Relaxed surfaces of SeO2 (P42/mbc)

Miller indices refer to the conventional cell with roughly a = 8.3 Å, c = 5.1 Å. A slab's termination, or an adsorbate's site, needn't be the most stable one. Unless it was free, the lattice is the bulk crystal's, which may come from another functional.

A (201) slab (64 O and 32 Se atoms), relaxed in r2SCAN+rVV10:
96
Lattice="8.283 0 0 0 13.0845 0 0 0 26.5599" pbc="T T F"
O 2.687 4.297 6.518
O 1.455 10.84 6.518
O 6.667 3.606 7.578
O 5.758 10.148 7.578
Se 5.068 2.689 7.752
O 0.129 5.521 7.768
Se 7.357 9.231 7.752
O 4.013 12.063 7.768
Se 6.826 5.324 8.037
Se 5.598 11.866 8.037
O 2.69 1.806 8.053
Se 2.507 4.403 8.094
O 1.451 8.348 8.053
Se 1.635 10.945 8.094
O 2.89 6.195 8.363
O 1.251 12.737 8.363
O 4.314 4.033 8.645
O 8.11 10.575 8.645
O 5.534 1.629 8.9
O 6.89 8.171 8.9
Se 2.431 0.69 9.216
Se 1.71 7.233 9.216
O 6.811 5.016 9.82
O 5.613 11.558 9.82
O 1.071 1.544 10.08
O 3.07 8.086 10.08
Se 5.732 6.065 10.857
Se 6.693 12.607 10.857
O 3.651 2.434 11.187
O 2.668 5.567 11.246
O 0.49 8.977 11.187
O 1.474 12.109 11.246
Se 5.252 2.262 11.429
Se 7.173 8.804 11.429
O 5.279 0.44 11.471
O 7.145 6.982 11.471
O 1.091 3.528 11.7
O 3.05 10.07 11.7
Se 1.114 1.734 11.87
Se 3.027 8.276 11.87
O 5.544 5.008 12.078
O 6.88 11.55 12.078
O 7.798 1.524 12.151
O 4.627 8.066 12.151
Se 2.388 4.539 12.468
Se 1.753 11.081 12.468
O 5.249 2.324 13.236
O 7.176 8.866 13.236
O 1.107 5.493 13.324
O 3.034 12.035 13.324
Se 6.53 3.278 14.092
Se 5.895 9.82 14.092
O 3.656 6.293 14.409
O 0.485 12.835 14.409
O 1.403 2.809 14.481
O 2.739 9.351 14.481
Se 5.256 6.083 14.69
Se 7.169 12.625 14.69
O 5.233 4.289 14.859
O 7.192 10.831 14.859
O 3.004 0.834 15.089
Se 1.11 5.555 15.131
O 1.138 7.377 15.089
Se 3.031 12.097 15.131
O 6.809 2.25 15.314
O 5.615 8.792 15.314
O 7.793 5.382 15.373
O 4.632 11.925 15.373
Se 1.59 1.752 15.703
Se 2.551 8.294 15.703
O 5.213 6.273 16.48
O 7.212 12.815 16.48
O 2.67 2.801 16.74
O 1.472 9.343 16.74
Se 5.852 0.584 17.344
Se 6.573 7.127 17.344
O 1.393 6.188 17.66
O 2.749 12.73 17.66
O 0.173 3.784 17.915
O 3.969 10.326 17.915
O 7.032 1.622 18.197
O 5.393 8.164 18.197
Se 2.685 2.493 18.523
Se 6.648 3.414 18.466
O 6.832 6.011 18.507
Se 1.457 9.035 18.523
Se 5.776 9.956 18.466
O 5.593 12.553 18.507
O 4.27 2.296 18.792
Se 0.926 5.128 18.808
O 8.154 8.838 18.792
Se 3.215 11.67 18.808
O 2.525 4.211 18.981
O 1.616 10.753 18.981
O 6.828 3.519 20.042
O 5.596 10.062 20.042

A (301) slab (80 O and 40 Se atoms), relaxed in r2SCAN+rVV10 with the first 50 atoms held:
120
Lattice="8.283 0 0 0 17.3046 0 0 0 27.6527" pbc="T T F"
O 4.627 5.37 11.362
O 3.656 16.863 11.442
Se 6.569 13.876 11.631
Se 5.262 16.725 11.695
O 1.141 0.806 11.798
O 5.567 2.232 11.828
O 3 9.459 11.798
O 7.142 6.346 12.218
O 1.426 13.572 12.188
O 5.283 14.998 12.218
Se 1.12 16.384 12.321
Se 2.427 1.928 12.386
O 7.798 16.246 12.575
O 0.485 10.434 12.654
Se 5.856 7.447 12.843
Se 7.163 10.296 12.907
O 1.141 3.03 13.01
O 3 11.682 13.01
O 6.857 13.108 13.04
O 2.716 7.143 13.4
O 7.142 8.569 13.43
O 5.283 17.221 13.43
Se 3.021 9.955 13.533
Se 1.714 12.804 13.598
O 4.627 9.817 13.787
O 3.656 4.005 13.866
Se 6.569 1.018 14.055
Se 5.262 3.867 14.119
O 1.141 5.253 14.222
O 3 13.905 14.222
O 5.567 6.679 14.252
O 1.426 0.714 14.612
O 5.283 2.14 14.642
O 7.142 10.792 14.642
Se 1.12 3.526 14.745
Se 2.427 6.375 14.81
O 7.798 3.388 14.999
O 0.485 14.881 15.078
Se 5.856 11.894 15.267
Se 7.163 14.743 15.331
O 1.141 7.476 15.435
O 3 16.128 15.435
O 6.857 0.25 15.465
O 2.716 11.59 15.824
O 5.283 4.363 15.854
O 7.142 13.015 15.854
Se 3.021 14.401 15.957
Se 1.714 17.25 16.022
O 4.627 14.263 16.211
O 3.656 8.452 16.29
O 2.708 0.5 6.55
O 1.419 4.764 7.274
O 0.088 1.844 7.518
Se 6.787 1.667 7.777
O 1.3 11.418 7.812
O 6.637 17.21 7.757
O 2.931 2.69 8.021
Se 2.503 0.926 8.07
Se 4.984 16.371 8.076
O 2.653 15.598 8.525
Se 1.703 3.937 8.6
O 4.307 0.572 8.713
O 3.883 12.697 8.734
O 5.63 10.787 9.054
Se 5.457 12.564 9.073
O 3.108 4.942 9.335
Se 7.282 9.978 9.292
Se 1.51 11.8 9.341
O 1.143 13.607 9.304
O 5.461 15.512 9.38
O 6.749 1.826 9.603
O 1.448 9.171 9.734
Se 2.377 14.775 9.911
O 7.98 11.476 9.96
O 0.413 6.061 10.144
Se 5.665 3.02 10.414
Se 7.115 5.914 10.465
O 3.02 7.241 10.529
O 6.898 9.06 10.582
O 1.09 15.845 10.585
O 7.102 4.119 10.703
O 5.407 12.706 10.893
O 2.73 2.702 10.991
Se 3.023 5.491 11.013
Se 1.731 8.365 11.119
Se 6.552 5.457 16.533
Se 5.26 8.33 16.64
O 5.553 11.119 16.662
O 2.876 1.115 16.76
O 1.181 9.703 16.949
O 1.385 4.762 17.071
O 5.263 6.581 17.124
O 7.193 15.281 17.067
Se 1.168 7.908 17.187
Se 2.618 10.801 17.239
O 7.87 7.761 17.509
O 0.303 2.346 17.693
Se 5.906 16.351 17.742
O 6.835 4.65 17.919
O 1.534 11.995 18.049
O 7.14 0.215 18.349
Se 6.773 2.022 18.311
O 5.175 8.879 18.318
O 2.822 15.615 18.272
Se 1.001 3.844 18.361
Se 2.826 1.258 18.58
O 2.653 3.034 18.598
O 4.4 1.125 18.919
O 3.976 13.25 18.94
Se 6.58 9.885 19.053
O 5.63 15.528 19.127
O 5.352 11.131 19.632
Se 5.78 12.895 19.582
Se 3.299 14.755 19.577
O 6.983 2.404 19.84
Se 1.496 12.155 19.875
O 1.646 13.916 19.895
O 8.195 11.978 20.135
O 6.864 9.057 20.379
O 5.575 13.321 21.103

A (100) slab (32 O and 16 Se atoms), relaxed in r2SCAN+rVV10:
48
Lattice="5.0645 0 0 0 8.283 0 0 0 31.4366" pbc="T T F"
O 0 6.762 6.825
Se 0 6.477 8.385
O 1.261 5.127 8.521
O 3.804 5.127 8.521
O 2.532 7.837 8.67
Se 2.532 1.136 9.013
Se 2.532 5.198 9.751
O 1.229 1.136 10.241
O 3.835 1.136 10.241
O 2.532 3.597 10.162
Se 0 2.473 10.385
O 0 5.544 11.084
O 0 2.654 11.993
Se 0 5.853 12.677
O 1.264 7.15 12.703
O 3.8 7.15 12.703
O 2.532 4.621 12.995
Se 2.532 3.018 13.279
Se 2.532 7.164 13.98
O 2.532 0.486 14.283
Se 0 1.698 14.596
O 1.26 2.994 14.554
O 3.805 2.994 14.554
O 0 6.859 15.237
O 0 1.424 16.2
Se 0 6.585 16.841
O 1.26 5.289 16.882
O 3.805 5.289 16.882
O 2.532 7.797 17.153
Se 2.532 1.119 17.456
Se 2.532 5.265 18.158
O 2.532 3.662 18.441
O 1.264 1.133 18.734
O 3.8 1.133 18.734
Se 0 2.43 18.76
O 0 5.629 19.444
O 0 2.739 20.353
Se 0 5.81 21.051
O 1.229 7.147 21.195
O 3.835 7.147 21.195
O 2.532 4.686 21.274
Se 2.532 3.085 21.686
Se 2.532 7.147 22.423
O 2.532 0.446 22.766
O 1.261 3.156 22.916
O 3.804 3.156 22.916
Se 0 1.806 23.051
O 0 1.521 24.612

A (401) slab (96 O and 48 Se atoms), relaxed in r2SCAN+rVV10 with the first 72 atoms held:
144
Lattice="8.283 0 0 0 21.8858 0 0 0 28.2155" pbc="T T F"
O 0.485 3.357 11.594
O 5.283 10.188 11.614
O 3.656 14.3 11.594
O 7.142 21.131 11.614
O 6.857 6.057 11.682
O 5.567 17 11.682
O 3 4.637 11.81
O 1.141 15.58 11.81
Se 7.163 3.248 11.861
Se 5.262 14.191 11.861
Se 5.856 0.409 12.113
Se 6.569 11.352 12.113
Se 1.714 5.817 12.269
Se 2.427 16.76 12.269
Se 3.021 2.978 12.521
Se 1.12 13.921 12.521
O 7.142 1.589 12.572
O 5.283 12.532 12.572
O 2.716 0.169 12.7
O 1.426 11.112 12.7
O 4.627 2.869 12.788
O 3 6.981 12.768
O 7.798 13.812 12.788
O 1.141 17.924 12.768
O 7.142 3.933 13.53
O 0.485 8.045 13.511
O 5.283 14.876 13.53
O 3.656 18.988 13.511
O 6.857 10.745 13.599
O 5.567 21.688 13.599
O 3 9.325 13.727
O 1.141 20.267 13.727
Se 7.163 7.936 13.778
Se 5.262 18.879 13.778
Se 5.856 5.097 14.029
Se 6.569 16.04 14.029
Se 1.714 10.505 14.186
Se 2.427 21.447 14.186
Se 3.021 7.666 14.438
Se 1.12 18.609 14.438
O 7.142 6.277 14.489
O 5.283 17.22 14.489
O 2.716 4.857 14.617
O 1.426 15.8 14.617
O 1.141 0.725 14.685
O 4.627 7.557 14.705
O 3 11.668 14.685
O 7.798 18.5 14.705
O 3.656 1.79 15.427
O 7.142 8.621 15.447
O 0.485 12.733 15.427
O 5.283 19.564 15.447
O 5.567 4.49 15.515
O 6.857 15.433 15.515
O 1.141 3.069 15.643
O 3 14.012 15.643
Se 5.262 1.681 15.694
Se 7.163 12.624 15.694
Se 5.856 9.785 15.946
Se 6.569 20.728 15.946
Se 2.427 4.249 16.103
Se 1.714 15.192 16.103
O 5.283 0.022 16.405
Se 1.12 1.411 16.354
O 7.142 10.965 16.405
Se 3.021 12.354 16.354
O 2.716 9.545 16.534
O 1.426 20.488 16.534
O 7.798 1.302 16.621
O 1.141 5.413 16.602
O 4.627 12.245 16.621
O 3 16.356 16.602
O 2.707 14.625 6.632
O 1.467 18.931 6.87
O 0.082 16.078 7.464
Se 6.783 15.925 7.731
O 6.648 14.167 7.932
O 2.961 16.952 7.879
Se 2.506 15.211 8.099
Se 5.005 13.355 8.307
Se 1.746 18.287 8.294
O 1.096 8.414 8.683
O 1.443 1.716 8.844
O 2.575 12.561 8.833
O 4.3 14.903 8.785
O 3.148 19.371 8.892
O 6.725 16.308 9.521
O 3.739 9.655 9.56
O 0.45 20.556 9.626
O 5.446 12.631 9.7
Se 5.313 9.563 9.908
O 1.008 10.735 9.93
Se 7.148 20.448 9.92
O 3.124 21.784 9.863
Se 1.342 8.933 10.165
Se 5.653 17.607 10.183
Se 1.763 1.106 10.276
O 5.434 7.808 10.316
Se 2.304 11.959 10.321
O 7.12 18.706 10.35
Se 7.105 7.016 10.366
Se 3.078 20.125 10.501
O 1.387 6.417 10.792
O 2.735 17.366 10.798
O 3.059 2.267 10.885
O 7.798 8.58 10.873
O 1.08 13.183 10.862
O 4.687 19.987 10.87
O 5.224 2.391 17.33
O 3.596 6.557 17.345
O 0.485 17.964 17.343
O 5.548 9.178 17.418
O 7.203 13.362 17.354
O 6.896 20.127 17.423
Se 5.205 6.42 17.714
Se 1.178 19.529 17.849
Se 6.52 3.552 17.939
O 1.163 7.839 17.866
Se 5.979 14.586 17.894
O 2.849 18.737 17.899
Se 2.63 8.938 18.033
Se 6.941 17.612 18.051
Se 1.135 6.096 18.295
O 7.275 15.809 18.285
Se 2.97 16.982 18.307
O 5.159 4.76 18.352
O 2.837 13.913 18.516
O 7.833 5.989 18.589
O 1.558 10.237 18.694
O 4.544 16.889 18.655
O 5.135 7.174 19.324
O 6.84 2.942 19.372
O 3.983 11.642 19.431
O 5.708 13.984 19.383
O 7.187 18.13 19.532
Se 6.537 8.258 19.921
Se 3.278 13.19 19.908
Se 5.777 11.333 20.117
O 5.322 9.593 20.336
O 1.635 12.378 20.284
Se 1.5 10.62 20.484
O 8.201 10.466 20.752
O 6.816 7.613 21.345
O 5.576 11.92 21.583
